Relaxed crystal structures

Mg2CdZn3 (R-3m), relaxed in r2SCAN:
{"group": "R-3m", "cell": {"a": 5.204, "c": 13.513}, "sites": [["Mg", "6c", 0, 0, 0.3809], ["Cd", "3a", 0, 0, 0], ["Zn", "9d", 0.5, 0, 0.5]]}

Li2MgPb (F-43m), relaxed in PBEsol:
{"group": "F-43m", "cell": {"a": 6.847}, "sites": [["Pb", "4a", 0, 0, 0], ["Li", "4b", 0.5, 0.5, 0.5], ["Mg", "4c", 0.25, 0.25, 0.25], ["Li", "4d", 0.75, 0.75, 0.75]]}

Mg2HgCd (Pmm2), relaxed in r2SCAN:
{"group": "Pmm2", "cell": {"a": 4.904, "b": 3.291, "c": 5.116}, "sites": [["Mg", "1a", 0, 0, 0.315], ["Mg", "1c", 0.5, 0, 0.7134], ["Cd", "1b", 0, 0.5, 0.8197], ["Hg", "1d", 0.5, 0.5, 0.2123]]}
